Relaxed structures: RbSrSb

Films of RbSrSb were cut with (100) or (101) faces. Each has the bulk's composition, and bare surfaces. Indices refer to the conventional cell of the ordered crystal (P4/nmm). The in-plane lattice was held at the bulk's, and all atoms relaxed.

RbSrSb (P4/nmm), relaxed in TM (VASP):
{"group": "P4/nmm", "origin": 2, "cell": {"a": 5.595, "c": 8.552}, "sites": [["Rb", "2c", 0.25, 0.25, 0.6317], ["Sb", "2c", 0.25, 0.25, 0.2057], ["Sr", "2a", 0.25, 0.75, 0]]}

RbSrSb (P4/nmm), relaxed in vdW-DF2 (SIESTA):
{"group": "P4/nmm", "origin": 2, "cell": {"a": 5.72, "c": 8.816}, "sites": [["Rb", "2c", 0.25, 0.25, 0.6265], ["Sb", "2c", 0.25, 0.25, 0.2056], ["Sr", "2a", 0.25, 0.75, 0]]}

The (100) surface of RbSrSb (P4/nmm), 8.4 Å film, relaxed in TM (VASP):
9
Lattice="5.5942 0 0 0 8.5529 0 0 0 18.5903" pbc="T T F"
Sr 2.797 0.245 6.416
Sb 0 1.724 6.589
Rb 0 5.244 6.937
Rb 2.797 3.029 9.295
Sb 2.797 6.78 9.295
Sr 0 8.539 9.295
Rb 0 5.244 11.654
Sb 0 1.724 12.002
Sr 2.797 0.245 12.174

The (100) surface of RbSrSb (P4/nmm), 8.4 Å film, relaxed in vdW-DF2 (SIESTA):
9
Lattice="5.7205 0 0 0 8.8147 0 0 0 18.5903" pbc="T T F"
Sr 2.86 0.247 6.359
Sb 0 1.775 6.491
Rb 0 5.391 6.868
Sr 0 0.012 9.295
Rb 2.86 3.157 9.295
Sb 2.86 6.968 9.295
Rb 0 5.391 11.722
Sb 0 1.775 12.099
Sr 2.86 0.247 12.231

The (101) surface of RbSrSb (P4/nmm), 9.3 Å film, relaxed in HSE06 (VASP):
12
Lattice="10.308 0 0 0 5.6745 0 0 0 21.203" pbc="T T F"
Rb 0.919 0 6.911
Sr 7.059 0 7.017
Sb 8.621 2.837 7.82
Sb 4.152 0 8.543
Sr 5.588 2.837 9.322
Rb 1.433 2.837 10.108
Rb 8.286 0 11.095
Sr 4.131 0 11.881
Sb 5.567 2.837 12.66
Sb 1.098 0 13.383
Sr 2.66 2.837 14.186
Rb 8.8 2.837 14.292

The (101) surface of RbSrSb (P4/nmm), 9.3 Å film, relaxed in PBEsol (VASP):
12
Lattice="10.185 0 0 0 5.5973 0 0 0 21.203" pbc="T T F"
Rb 0.889 0 6.978
Sr 6.965 0 7.041
Sb 8.529 2.799 7.876
Sb 4.085 0 8.563
Sr 5.524 2.799 9.337
Rb 1.422 2.799 10.144
Rb 8.181 0 11.059
Sr 4.079 0 11.866
Sb 5.518 2.799 12.64
Sb 1.074 0 13.327
Sr 2.638 2.799 14.162
Rb 8.714 2.799 14.226

The (101) surface of RbSrSb (P4/nmm), 9.3 Å film, relaxed in r2SCAN (VASP):
12
Lattice="10.3078 0 0 0 5.6745 0 0 0 21.203" pbc="T T F"
Rb 0.92 0 6.911
Sr 7.061 0 7.012
Sb 8.624 2.837 7.83
Sb 4.152 0 8.547
Sr 5.59 2.837 9.319
Rb 1.437 2.837 10.115
Rb 8.282 0 11.088
Sr 4.128 0 11.884
Sb 5.567 2.837 12.656
Sb 1.095 0 13.373
Sr 2.658 2.837 14.191
Rb 8.799 2.837 14.292

The (101) surface of RbSrSb (P4/nmm), 9.3 Å film, relaxed in TM (VASP):
12
Lattice="10.22 0 0 0 5.5942 0 0 0 21.203" pbc="T T F"
Rb 0.869 0 6.979
Sr 6.974 0 7.027
Sb 8.558 2.797 7.879
Sb 4.084 0 8.55
Sr 5.543 2.797 9.342
Rb 1.438 2.797 10.174
Rb 8.197 0 11.029
Sr 4.093 0 11.861
Sb 5.552 2.797 12.653
Sb 1.078 0 13.324
Sr 2.662 2.797 14.176
Rb 8.767 2.797 14.224

The (101) surface of RbSrSb (P4/nmm), 9.3 Å film, relaxed in vdW-DF2 (SIESTA):
12
Lattice="10.5082 0 0 0 5.7205 0 0 0 21.203" pbc="T T F"
Rb 0.873 0 6.919
Sr 7.172 0 6.962
Sb 8.795 2.86 7.815
Sb 4.195 0 8.463
Sr 5.689 2.86 9.331
Rb 1.434 2.86 10.152
Rb 8.474 0 11.051
Sr 4.218 0 11.872
Sb 5.713 2.86 12.74
Sb 1.113 0 13.388
Sr 2.736 2.86 14.241
Rb 9.035 2.86 14.284
